Relaxed crystal structures

RaAu (Cmcm), relaxed in PBEsol:
{"group": "Cmcm", "cell": {"a": 4.575, "b": 12.282, "c": 4.875}, "sites": [["Ra", "4c", 0, 0.1371, 0.25], ["Au", "4c", 0, 0.4262, 0.25]]}

NaAu (P63/mmc), relaxed in PBEsol:
{"group": "P6_3/mmc", "cell": {"a": 5.536, "c": 9.505}, "sites": [["Na", "2a", 0, 0, 0], ["Na", "4f", "1/3", "2/3", 0.0813], ["Au", "6h", 0.8311, 0.6622, 0.25]]}

RaAu (Pm-3m), relaxed in PBEsol:
{"group": "Pm-3m", "cell": {"a": 4.016}, "sites": [["Au", "1a", 0, 0, 0], ["Ra", "1b", 0.5, 0.5, 0.5]]}
